Relaxed point defects in Ca5GePd2 (I4/mcm)

Each is one defect in a periodic cell, named by the atoms that it adds and removes. Nearby atoms may have rearranged, and its site needn't be the most stable one. Unless it was free, the lattice is the bulk crystal's, which may come from another functional.

One interstitial H atom (Ca10Ge2HPd4, net moment 0.8 μB), relaxed in r2SCAN with the lattice free:
17
Lattice="-7.7491 0 0 0 -7.7491 0.0001 11.6237 11.6237 7.0015" pbc="T T T"
Ca -3.871 -3.899 0.026
Ca 0.003 -0.024 0.026
Pd -6.775 -4.87 0.062
Pd -0.968 -2.928 0.062
Ca 1.318 -2.584 2.013
Ca -1.311 2.536 2.013
Ca -2.603 -1.293 2.05
Ca 2.609 1.245 2.05
Ge 0.003 -0.024 3.527
H 3.878 -0.024 3.527
Ge 3.878 3.851 3.527
Ca 5.147 1.245 5.003
Ca 1.318 2.536 5.04
Ca 6.438 5.165 5.04
Ca 2.609 6.457 5.003
Pd 8.724 4.822 6.991
Pd 6.781 10.629 6.991
